Relaxed structures from a DFT study of these cases:
- an O vacancy with added 2 H near the interface of amorphous Al2O3 on amorphous In3GaZn2O8
- an O vacancy near the interface of amorphous Al2O3 on amorphous In3GaZn2O8

They can include metastable forms and reference structures, such as a clean host or a free molecule. Learned potentials proposed many of the starting structures, and made any amorphous part.

A periodic cell (Al52Ga10H2In30O157Zn20), relaxed in r2SCAN:
271
Lattice="11 0 0 0 11 0 0 0 26.1985" pbc="T T T"
O 0.334 10.069 0.214
O 7.537 9.47 0.252
In 8.245 3.513 0.387
In 2.556 3.75 0.636
O 5.551 7.16 0.63
Zn 6.92 0.233 0.802
Zn 3.591 0.343 0.772
O 9.229 5.177 1.01
Ga 5.735 5.268 1.044
O 5.973 3.192 1.149
In 3.475 7.454 1.096
In 9.394 9.109 1.083
O 1.322 7.734 1.164
O 3.857 5.219 1.416
In 0.089 6.034 1.418
Zn 0.052 2.431 1.616
O 9.186 2.238 1.705
O 3.278 9.675 1.732
O 3.297 2.044 1.906
Zn 1.343 9.713 1.96
O 1.048 3.977 2.276
O 5.856 0.108 2.433
O 9.445 7.496 2.42
O 0.874 0.798 2.552
O 8.866 10.517 2.58
Zn 8.468 5.722 2.715
In 5.335 2.121 2.791
O 6.534 5.63 2.753
O 3.951 7.267 3.159
Zn 4.137 5.192 3.417
Ga 10.345 0.104 3.494
Ga 2.342 1.555 3.463
Zn 8.879 2.741 3.525
O 0.568 6.514 3.615
O 0.258 9.45 3.646
In 4.301 9.463 3.554
O 7.17 1.981 3.921
O 9.453 4.512 4.019
Ga 10.199 7.744 4.13
In 7.288 10.708 4.142
O 4.715 3.527 4.206
O 6.164 8.936 4.221
O 3.559 0.382 4.251
In 0.659 4.439 4.32
Zn 2.31 7.129 4.258
O 10.051 1.508 4.594
In 6.441 6.895 4.556
O 2.667 5.302 4.823
O 1.784 2.576 4.894
O 8.552 7.146 5.028
O 2.941 8.719 5.197
Zn 1.182 9.505 5.4
In 6.341 2.889 5.62
O 8.844 10.169 5.604
O 6.877 4.997 5.665
O 10.858 8.108 5.912
Zn 4.339 0.54 5.999
O 6.371 0.524 5.961
In 8.978 4.995 6.071
In 3.163 3.896 6.182
O 0.126 4.854 6.311
O 5.197 6.929 6.259
In 9.196 1.062 6.47
Zn 1.227 1.584 6.549
O 4.539 2.391 6.618
O 8.158 2.956 6.747
In 8.89 8.413 6.87
O 1.264 10.65 6.909
Zn 0.402 6.576 7.077
In 3.874 8.218 7.069
Zn 5.897 5.474 7.303
O 10.655 1.982 7.522
O 4.351 10.277 7.497
O 2.145 2.867 7.741
O 9.376 6.433 7.663
O 1.804 7.757 7.885
In 6.481 10.773 7.953
O 4.191 4.744 8.062
O 7.202 8.77 8.058
Ga 0.972 9.461 8.257
O 8.39 0.561 8.376
In 4.017 2.579 8.707
O 10.219 9.17 8.814
O 5.959 1.702 8.901
In 7.801 2.763 8.859
O 6.854 4.79 8.887
In 0.394 3.042 9.111
O 4.346 8.063 9.196
Zn 8.642 5.602 9.262
In 3.957 10.154 9.617
O 9.454 3.848 9.716
Zn 2.368 7.495 9.842
O 3.271 1.06 9.942
O 1.877 9.65 9.894
In 4.868 5.211 10.024
In 6.534 8.216 9.98
In 9.326 0.07 10.151
O 5.987 10.252 10.202
O 10.898 1.346 10.37
O 1.849 3.785 10.395
O 8.55 7.197 10.419
Ga 10.188 8.048 10.358
O 0.59 6.929 10.619
Zn 1.542 0.47 10.687
O 4.641 3.254 10.725
Zn 5.965 1.538 10.906
O 7.971 1.632 10.866
O 3.27 6.306 11.09
O 6.107 6.499 11.059
O 9.863 9.525 11.512
Ga 3.011 2.844 11.604
In 9.229 2.901 11.895
In 1.413 5.341 11.861
Zn 7.898 6.302 12.109
O 2.135 1.367 12.316
H 3.509 9.966 12.312
O 10.838 3.986 12.428
O 7.944 4.478 12.643
In 4.603 6.995 12.609
O 5.293 1.229 12.69
O 5.937 8.615 12.671
O 2.879 4.136 12.897
Zn 5.369 10.373 12.865
O 10.048 1.358 13.279
Ga 9.869 8.988 13.295
O 8.569 7.641 13.412
Ga 0.859 1.472 13.6
H 5.371 5.751 13.562
O 0.568 8.419 13.734
In 2.425 9.491 13.668
O 0.829 5.702 13.982
O 3.231 7.588 14.023
Al 10.937 4.229 14.158
Zn 4.044 4.615 14.248
Ga 5.941 1.913 14.262
Al 7.528 4.145 14.336
O 7.757 2.328 14.435
O 5.724 3.728 14.408
In 7.031 8.501 14.545
O 1.29 10.986 14.598
O 6.318 10.48 14.683
O 0.911 2.897 14.753
O 9.369 9.923 14.822
Al 0.733 7.115 14.935
O 9.429 4.464 15.073
In 9.199 1.048 15.23
O 7.263 5.66 15.389
O 10.16 7.254 15.822
O 3.025 9.402 15.759
O 4.009 5.772 15.913
Al 3.567 7.642 15.874
O 5.574 7.677 15.926
O 5.244 1.521 15.99
Al 8.943 5.958 15.982
O 1.866 6.871 16.238
Al 6.154 0.036 16.343
O 2.97 3.506 16.343
Al 9.717 8.953 16.303
Al 1.777 10.537 16.287
Al 5.733 5.846 16.401
Al 1.232 2.652 16.511
O 8.029 8.453 16.597
O 10.388 2.049 16.713
Al 2.368 5.178 16.692
O 7.843 0.364 16.811
O 2.03 1.141 16.909
O 0.24 9.721 16.945
Al 4.517 2.861 16.955
O 0.611 4.314 17.057
O 5.693 4.188 17.259
Al 9.77 3.586 17.387
O 5.47 9.823 17.41
Al 6.506 8.264 17.491
O 8.872 5.171 17.567
O 8.018 2.886 17.802
O 3.81 7.754 17.866
O 6.584 6.422 17.968
Al 7.237 4.452 18.118
Al 7.899 1.235 18.345
Al 4.045 9.407 18.35
O 2.551 10.264 18.253
O 4.18 2.035 18.467
O 2.518 5.31 18.454
Al 2.522 1.15 18.727
Al 0.793 9.631 18.686
O 1.405 2.584 18.841
Al 2.663 6.968 18.953
Al 1.077 4.384 19.081
O 6.442 0.621 19.162
O 10.162 3.502 19.191
O 1.286 8.013 19.174
O 6.8 8.562 19.25
O 10.109 9.106 19.29
O 9.291 0.91 19.389
O 0.01 5.768 19.462
O 0.734 0.214 19.582
Al 10.854 1.869 19.552
Al 7.178 6.831 19.694
O 7.461 4.755 19.873
Al 10.624 7.454 19.922
Al 5.044 1.568 19.97
Al 9.401 5.051 19.953
O 8.886 6.823 20.047
O 4.499 9.384 20.143
Al 6.349 10.019 20.283
Al 9.448 10.377 20.276
O 3.314 0.908 20.423
O 3.391 6.808 20.553
O 1.804 4.335 20.91
O 5.893 6.42 20.872
O 5.878 2.86 20.969
O 7.935 10.232 21.077
O 0.398 1.919 21.297
Al 6.101 4.664 21.312
Al 4.788 7.796 21.294
O 5.538 0.39 21.389
Al 0.913 0.205 21.474
Al 3.757 10.504 21.488
O 9.797 4.652 21.641
Al 2.908 5.52 21.646
O 0.11 7.447 21.637
O 2.041 9.841 21.562
O 10.371 10.421 21.76
O 6.128 8.807 21.981
Al 1.343 3.113 22.091
O 4.329 4.598 22.21
Al 6.468 1.704 22.294
Al 1.663 8.168 22.396
Al 0.077 5.768 22.53
O 3.59 8.286 22.59
O 8.134 2.284 22.686
Al 7.522 9.582 22.66
O 7.147 4.858 22.826
O 1.855 6.322 22.814
O 2.732 2.422 23.008
Al 8.775 4.072 22.965
O 0.614 4.061 23.338
O 3.948 10.922 23.304
Al 10.41 10.001 23.449
O 0.98 0.426 23.453
Al 4.11 3.413 23.511
O 8.938 8.902 23.488
O 7.005 0.088 23.583
O 5.554 2.396 23.687
O 9.808 5.894 23.797
Al 2.617 0.87 23.887
O 0.706 8.811 23.873
O 4.962 6.432 24.104
Al 6.513 5.759 24.233
Al 4.101 7.904 24.213
Al 8.485 1.471 24.254
Al 9.211 7.38 24.432
Al 5.378 10.797 24.352
O 9.792 0.317 24.587
O 9.303 3.36 24.595
O 7.514 7.108 24.849
O 5.343 9.094 24.826
Al 0.029 3.868 24.962
O 3.979 3.395 25.296
Al 0.498 0.615 25.365
O 2.778 8.045 25.352
O 2.319 0.633 25.567
Al 5.655 2.589 25.591
O 6.563 4.598 25.572
Al 0.984 8.409 25.631
O 7.425 1.78 25.658
O 5.157 0.763 25.832
O 10.227 7.767 25.818
Al 6.511 8.208 25.829
O 0.425 2.344 25.856
O 0.992 4.96 25.973

A periodic cell (Al52Ga10H2In30O157Zn20), relaxed in r2SCAN:
271
Lattice="11 0 0 0 11 0 0 0 26.1985" pbc="T T T"
O 7.551 9.482 0.243
O 0.336 10.079 0.204
In 8.246 3.509 0.406
In 2.56 3.753 0.633
O 5.559 7.172 0.625
Zn 6.93 0.238 0.809
Zn 3.6 0.347 0.761
O 9.236 5.171 1.007
Ga 5.741 5.278 1.04
In 3.478 7.458 1.086
O 1.326 7.744 1.149
In 9.403 9.117 1.082
O 5.984 3.189 1.15
O 3.864 5.222 1.409
In 0.09 6.045 1.391
Zn 0.046 2.429 1.617
O 9.181 2.228 1.728
O 3.274 9.683 1.722
O 3.297 2.039 1.903
Zn 1.341 9.722 1.953
O 1.049 3.977 2.251
O 5.856 0.103 2.433
O 9.443 7.489 2.396
O 0.86 0.804 2.572
O 8.858 10.507 2.603
O 6.539 5.629 2.747
Zn 8.476 5.707 2.717
In 5.335 2.116 2.791
O 3.952 7.27 3.145
Zn 4.137 5.189 3.414
Ga 10.336 0.105 3.519
Ga 2.349 1.547 3.463
In 4.307 9.466 3.538
Zn 8.878 2.691 3.565
O 0.567 6.508 3.583
O 0.244 9.443 3.622
O 7.151 1.956 3.947
O 9.445 4.479 4.01
Ga 10.191 7.729 4.109
O 4.707 3.52 4.205
Zn 2.308 7.127 4.24
O 6.159 8.938 4.233
In 7.286 10.704 4.178
O 3.573 0.382 4.254
In 0.651 4.441 4.291
In 6.445 6.889 4.544
O 9.999 1.453 4.675
O 2.656 5.297 4.801
O 1.76 2.575 4.874
O 8.549 7.121 4.999
O 2.943 8.721 5.178
Zn 1.178 9.493 5.362
In 6.31 2.86 5.641
O 6.872 4.963 5.663
O 8.809 10.141 5.664
O 10.861 8.081 5.875
Zn 4.334 0.492 6.021
O 6.376 0.517 6.029
In 8.967 4.946 6.063
In 3.126 3.887 6.169
O 5.164 6.89 6.21
O 0.116 4.831 6.285
Zn 1.157 1.601 6.515
In 9.133 0.988 6.595
O 4.489 2.357 6.606
O 8.107 2.922 6.806
In 8.89 8.376 6.877
O 1.205 10.656 6.857
Zn 0.382 6.552 7.047
In 3.867 8.191 7.047
Zn 5.874 5.46 7.278
O 10.606 1.991 7.519
O 4.332 10.243 7.536
O 9.335 6.383 7.631
O 2.081 2.879 7.729
O 1.8 7.728 7.83
O 4.157 4.718 8.018
O 7.138 8.745 7.986
In 6.461 10.778 8.039
Ga 0.904 9.43 8.169
O 8.353 0.553 8.588
In 3.941 2.531 8.677
O 10.194 8.988 8.68
In 7.745 2.806 8.9
O 6.786 4.886 8.932
O 5.884 1.698 8.976
In 0.316 3.024 9.115
O 4.333 7.931 9.158
Zn 8.632 5.641 9.267
In 3.853 10.131 9.638
O 9.436 3.922 9.729
Zn 2.238 7.477 9.787
In 6.478 8.069 9.831
O 1.794 9.618 9.811
O 3.111 1.046 9.898
In 4.742 5.282 9.966
O 5.858 10.067 10.22
Ga 10.171 8.085 10.328
O 10.717 1.371 10.436
O 1.698 3.831 10.417
O 8.482 7.253 10.428
In 9.032 0.182 10.588
Zn 1.362 0.426 10.649
O 0.504 6.872 10.6
O 4.47 3.328 10.675
O 7.802 2.01 10.934
Zn 5.844 1.953 11.003
O 3.179 6.357 11.078
O 6.004 6.463 11.191
O 10.184 9.514 11.535
Ga 2.847 2.859 11.559
H 7.857 10.481 11.836
In 9.23 3.088 11.909
In 1.359 5.398 11.92
H 3.24 9.618 12.04
Zn 7.898 6.43 12.169
O 2.032 1.359 12.264
Zn 6.171 10.435 12.256
In 4.511 7.198 12.472
O 5.329 1.112 12.631
O 10.791 4.127 12.569
O 7.929 4.615 12.725
O 2.874 4.181 12.837
O 5.931 8.633 12.813
O 9.997 1.442 13.297
Ga 9.972 8.988 13.303
O 8.597 7.723 13.449
Ga 0.819 1.431 13.61
In 2.474 9.447 13.623
O 0.633 8.354 13.812
O 3.332 7.487 14.041
Ga 5.922 1.771 14.233
O 5.545 3.681 14.204
O 0.963 5.656 14.156
Al 7.274 4.139 14.277
Al 0.006 4.221 14.303
O 7.684 2.406 14.485
Zn 3.741 4.285 14.464
In 7.075 8.672 14.578
O 1.326 10.943 14.554
O 6.508 10.689 14.697
O 0.993 2.848 14.768
O 9.44 9.95 14.822
Al 0.748 7.1 15.048
In 9.146 1.085 15.232
O 9.591 4.414 15.349
O 7.255 5.584 15.391
O 3.074 9.384 15.695
O 4.037 5.766 15.904
O 10.156 7.252 15.873
Al 3.633 7.638 15.881
O 5.621 7.683 15.916
O 5.272 1.551 16.018
Al 8.935 5.95 16.02
Al 1.827 10.521 16.244
O 3.038 3.519 16.294
O 1.923 6.924 16.32
Al 9.748 8.979 16.307
Al 6.224 0.094 16.387
Al 5.741 5.862 16.423
Al 1.249 2.622 16.554
O 8.047 8.501 16.596
O 10.423 2.05 16.72
Al 2.388 5.205 16.712
O 7.913 0.383 16.87
O 2.096 1.123 16.876
O 0.296 9.713 16.924
Al 4.558 2.861 16.99
O 0.706 4.335 17.037
Al 9.785 3.647 17.263
O 5.715 4.197 17.26
O 5.506 9.842 17.387
Al 6.529 8.278 17.49
O 8.874 5.228 17.642
O 8.043 2.916 17.779
O 3.879 7.762 17.872
O 6.598 6.44 17.967
Al 7.255 4.463 18.132
O 2.6 10.254 18.225
Al 7.939 1.284 18.377
Al 4.098 9.417 18.354
O 4.19 2.05 18.488
O 2.574 5.31 18.466
Al 2.54 1.128 18.719
Al 0.835 9.64 18.663
O 1.442 2.591 18.765
Al 2.699 6.983 18.94
O 10.213 3.534 19.119
Al 1.098 4.396 19.059
O 6.463 0.651 19.156
O 1.324 8.03 19.171
O 6.819 8.58 19.246
O 10.142 9.132 19.264
O 9.325 0.939 19.409
O 0.05 5.797 19.435
O 0.79 0.24 19.531
Al 10.882 1.896 19.496
Al 7.2 6.847 19.697
O 7.467 4.769 19.88
Al 9.429 5.071 19.886
Al 10.651 7.474 19.904
Al 5.059 1.582 19.986
O 8.912 6.844 20.026
O 4.526 9.4 20.143
Al 6.37 10.035 20.287
Al 9.467 10.389 20.263
O 3.325 0.91 20.426
O 3.414 6.825 20.547
O 1.823 4.338 20.888
O 5.916 6.437 20.875
O 5.894 2.872 20.976
O 7.959 10.247 21.072
O 0.435 1.937 21.245
Al 6.122 4.678 21.313
Al 4.809 7.806 21.296
Al 0.948 0.226 21.437
O 5.557 0.403 21.386
O 2.058 9.848 21.543
Al 3.775 10.507 21.49
O 9.814 4.669 21.592
Al 2.923 5.527 21.626
O 0.122 7.47 21.622
O 10.407 10.437 21.73
O 6.149 8.825 21.977
Al 1.354 3.124 22.076
O 4.344 4.613 22.203
Al 6.492 1.715 22.303
Al 1.677 8.181 22.382
Al 0.081 5.782 22.494
O 3.606 8.302 22.585
O 8.155 2.31 22.679
Al 7.539 9.604 22.658
O 7.164 4.876 22.826
O 1.86 6.327 22.789
Al 8.806 4.117 22.949
O 2.744 2.444 23.003
O 0.603 4.065 23.317
O 3.961 10.938 23.299
O 0.996 0.449 23.427
Al 10.435 10.026 23.424
Al 4.124 3.431 23.508
O 8.961 8.924 23.473
O 7.01 0.106 23.57
O 5.568 2.412 23.687
O 9.793 5.903 23.751
Al 2.629 0.888 23.874
O 0.724 8.83 23.859
O 4.976 6.444 24.098
Al 6.527 5.77 24.235
Al 4.115 7.915 24.209
Al 8.525 1.524 24.254
Al 5.392 10.809 24.348
Al 9.221 7.395 24.41
O 9.812 0.34 24.565
O 9.314 3.374 24.592
O 7.527 7.125 24.841
O 5.354 9.107 24.823
Al 0.043 3.866 24.953
O 3.988 3.402 25.294
O 2.786 8.051 25.341
Al 0.509 0.623 25.355
O 2.327 0.639 25.553
Al 5.666 2.595 25.588
O 6.571 4.61 25.576
Al 0.993 8.42 25.617
O 7.442 1.789 25.652
O 5.17 0.771 25.829
O 10.239 7.77 25.799
Al 6.523 8.22 25.826
O 0.43 2.347 25.856
O 1.002 4.968 25.952

A periodic cell (Al52Ga10H2In30O157Zn20, charge +3, net moment 1 μB), relaxed in r2SCAN:
271
Lattice="11 0 0 0 11 0 0 0 26.1985" pbc="T T T"
O 0.348 10.13 0.216
In 8.273 3.519 0.335
O 7.534 9.478 0.271
In 2.541 3.781 0.594
O 5.562 7.148 0.588
Zn 6.863 0.226 0.788
Zn 3.566 0.384 0.769
O 9.279 5.183 0.964
Ga 5.744 5.269 1.02
O 5.988 3.221 1.139
In 3.5 7.479 1.089
In 9.402 9.157 1.095
O 1.355 7.79 1.188
O 3.866 5.229 1.407
In 0.119 6.089 1.405
Zn 0.043 2.537 1.569
O 9.186 2.265 1.702
O 3.294 9.71 1.729
O 3.317 2.079 1.925
Zn 1.357 9.752 1.952
O 1.059 4.044 2.277
O 9.462 7.53 2.437
O 5.828 0.157 2.451
O 0.867 0.869 2.5
Zn 8.495 5.749 2.643
O 8.882 10.544 2.608
O 6.565 5.637 2.73
In 5.352 2.177 2.774
O 3.985 7.293 3.156
Ga 10.376 0.187 3.44
Ga 2.33 1.575 3.441
Zn 4.114 5.207 3.381
Zn 8.886 2.796 3.502
In 4.321 9.494 3.543
O 0.586 6.573 3.651
O 0.278 9.523 3.676
O 7.192 2.015 3.926
O 9.469 4.56 4.003
Ga 10.233 7.806 4.136
O 6.207 8.952 4.122
In 7.29 10.738 4.094
O 4.7 3.549 4.231
Zn 2.339 7.164 4.237
O 3.393 0.309 4.312
In 0.661 4.488 4.318
In 6.466 6.929 4.481
O 10.064 1.548 4.594
O 2.673 5.336 4.814
O 1.776 2.596 4.885
O 8.585 7.196 5.053
O 3.015 8.682 5.258
Zn 1.278 9.55 5.374
In 6.334 2.903 5.596
O 6.891 5.001 5.623
O 8.711 10.238 5.715
O 6.215 0.503 5.844
Zn 4.217 0.492 6.033
In 8.979 5.097 6.021
O 10.895 8.194 5.959
In 3.201 3.864 6.079
O 0.101 4.875 6.343
O 5.429 7.098 6.31
In 9.219 1.135 6.449
Zn 1.295 1.552 6.515
O 4.546 2.348 6.627
O 8.144 2.984 6.78
In 8.894 8.455 6.855
O 1.537 10.637 6.928
Zn 0.425 6.62 7.072
In 3.904 8.15 7.114
Zn 5.949 5.516 7.244
O 10.757 1.693 7.624
O 2.148 2.91 7.702
O 9.384 6.513 7.683
O 4.418 10.214 7.654
In 6.525 10.806 7.76
O 4.216 4.782 7.927
O 1.858 7.761 7.988
O 7.319 8.931 8.213
Ga 1.067 9.489 8.255
O 8.329 0.674 8.362
In 4.039 2.7 8.658
In 7.718 2.792 8.857
O 6.813 4.894 8.941
O 10.302 9.294 8.856
O 5.862 1.591 8.992
In 0.394 3.05 9.003
Zn 8.659 5.614 9.221
O 4.524 7.665 9.178
O 9.467 3.86 9.64
In 4.036 10.404 9.709
In 4.773 5.509 9.857
In 6.488 8.139 9.937
O 2.031 9.708 9.919
O 3.175 1.273 10.035
Zn 2.37 7.572 9.981
In 9.332 0.097 10.055
Ga 10.12 8.111 10.337
O 1.778 3.803 10.361
O 8.459 7.233 10.395
O 10.837 1.426 10.478
O 0.517 6.992 10.629
O 4.634 3.482 10.655
O 5.788 10.001 10.712
Zn 1.455 0.455 10.762
O 7.933 1.699 10.856
Zn 5.965 1.926 10.98
O 3.175 6.244 11.19
Ga 2.975 2.766 11.399
O 5.96 6.502 11.489
O 9.864 9.582 11.517
In 9.333 2.92 11.751
In 1.309 5.349 11.763
Zn 7.929 6.33 12.098
O 2.068 1.417 12.377
H 5.75 7.906 12.353
O 10.897 3.985 12.456
O 8.051 4.496 12.515
O 5.226 1.357 12.664
Zn 5.662 10.486 12.725
O 3.048 4.071 12.806
In 4.499 5.606 12.903
O 5.655 8.566 13.079
O 8.515 7.731 13.348
Ga 9.892 8.997 13.291
O 9.944 1.492 13.379
In 2.391 9.377 13.521
Ga 0.748 1.351 13.632
H 4.43 7.916 13.679
O 0.565 8.258 13.683
O 3.666 7.315 13.947
O 5.668 4.153 13.96
Ga 5.795 2.264 14.144
O 1.013 5.563 14.077
Al 10.929 4.193 14.184
Al 7.593 4.293 14.21
O 7.578 2.523 14.522
Zn 2.819 3.523 14.509
O 1.235 10.856 14.535
O 6.444 10.543 14.594
In 7.11 8.54 14.664
O 0.97 2.843 14.783
O 9.39 9.925 14.828
O 9.402 4.551 14.947
Al 0.685 7.026 14.957
In 8.99 1.088 15.222
O 7.252 5.738 15.323
O 3.019 9.281 15.565
O 5.147 1.642 15.819
O 10.126 7.237 15.8
O 4 5.77 16.042
Al 8.921 5.947 15.98
Al 3.625 7.587 15.959
O 5.594 7.682 15.965
Al 6.07 0.114 16.217
O 1.876 6.912 16.205
Al 1.807 10.449 16.228
Al 9.745 8.952 16.315
O 2.955 3.49 16.371
Al 5.728 5.837 16.401
O 8.053 8.49 16.649
O 10.293 2.087 16.675
Al 1.101 2.59 16.686
Al 2.353 5.234 16.731
O 7.726 0.443 16.793
O 1.998 1.088 16.824
O 0.275 9.667 16.925
Al 4.535 2.865 16.997
O 0.592 4.335 17.019
O 5.743 4.147 17.185
O 5.439 9.879 17.323
Al 9.694 3.554 17.487
O 8.835 5.129 17.521
Al 6.497 8.287 17.503
O 7.99 2.869 17.914
O 3.819 7.783 17.884
O 6.59 6.395 17.971
O 2.573 10.221 18.147
Al 7.221 4.455 18.152
Al 7.849 1.203 18.391
O 4.166 1.983 18.439
Al 4.092 9.43 18.383
O 2.489 5.325 18.475
Al 2.486 1.073 18.702
O 1.363 2.566 18.697
Al 0.805 9.607 18.673
Al 2.69 6.983 18.99
Al 1.057 4.395 19.12
O 6.412 0.575 19.2
O 10.172 3.497 19.244
O 1.294 7.998 19.185
O 6.766 8.567 19.242
O 10.123 9.104 19.281
O 9.299 0.863 19.361
O 0.796 0.222 19.523
O 10.975 5.762 19.48
Al 10.843 1.837 19.555
Al 7.169 6.838 19.705
O 7.473 4.755 19.895
Al 10.626 7.455 19.946
Al 5.012 1.528 19.982
Al 9.382 5.071 20.038
O 8.874 6.843 20.06
O 4.496 9.374 20.157
Al 6.335 9.993 20.344
Al 9.433 10.344 20.288
O 3.303 0.856 20.39
O 3.416 6.794 20.567
O 5.859 2.842 20.939
O 1.821 4.3 20.875
O 5.896 6.407 20.874
O 7.933 10.222 21.102
O 0.43 1.916 21.256
Al 6.076 4.652 21.32
Al 4.8 7.768 21.335
O 5.508 0.369 21.423
Al 0.93 0.202 21.477
O 2.022 9.821 21.539
Al 3.739 10.458 21.525
Al 2.915 5.497 21.638
O 9.761 4.687 21.722
O 0.109 7.436 21.657
O 10.383 10.426 21.744
O 6.15 8.794 21.971
Al 1.361 3.099 22.094
O 4.333 4.577 22.194
Al 6.431 1.692 22.275
Al 1.667 8.168 22.41
O 8.118 2.197 22.649
Al 0.114 5.775 22.582
O 3.601 8.338 22.586
Al 7.543 9.546 22.69
O 7.141 4.815 22.812
O 1.895 6.331 22.797
Al 8.702 3.923 22.911
O 2.756 2.407 22.977
O 0.664 4.076 23.317
O 3.926 10.914 23.333
O 0.98 0.439 23.433
Al 4.114 3.406 23.507
O 8.979 8.891 23.496
Al 10.443 10.017 23.451
O 7.017 0.055 23.614
O 5.558 2.383 23.678
Al 2.607 0.887 23.899
O 0.728 8.822 23.881
O 10.042 5.923 23.986
O 5.008 6.468 24.008
Al 8.41 1.364 24.238
Al 6.54 5.762 24.212
Al 4.119 7.917 24.209
Al 5.368 10.797 24.365
O 9.267 3.407 24.545
Al 9.28 7.388 24.48
O 9.793 0.323 24.581
O 7.562 7.099 24.835
O 5.371 9.093 24.819
Al 10.961 4.064 24.918
O 3.99 3.41 25.285
Al 0.466 0.709 25.379
O 2.8 8.063 25.351
O 6.562 4.598 25.546
O 2.288 0.743 25.583
Al 5.662 2.607 25.585
Al 1.009 8.458 25.646
O 7.417 1.778 25.654
O 5.146 0.774 25.837
O 0.372 2.462 25.816
Al 6.544 8.202 25.814
O 10.252 7.828 25.877
O 1.032 5.04 25.965
